Relaxed crystal structures

Ba4SbAsO (I4mm), relaxed in r2SCAN:
{"group": "I4mm", "cell": {"a": 5.182, "c": 18.305}, "sites": [["Ba", "2a", 0, 0, 0], ["Ba", "2a", 0, 0, 0.356], ["Ba", "4b", 0, 0.5, 0.1625], ["Sb", "2a", 0, 0, 0.8047], ["As", "2a", 0, 0, 0.5341], ["O", "2a", 0, 0, 0.1413]]}

BaSr3SbAsO (I4mm), relaxed in r2SCAN:
{"group": "I4mm", "cell": {"a": 4.953, "c": 17.418}, "sites": [["Sr", "2a", 0, 0, 0], ["Ba", "2a", 0, 0, 0.3474], ["Sr", "4b", 0, 0.5, 0.1577], ["Sb", "2a", 0, 0, 0.7993], ["As", "2a", 0, 0, 0.5335], ["O", "2a", 0, 0, 0.1417]]}
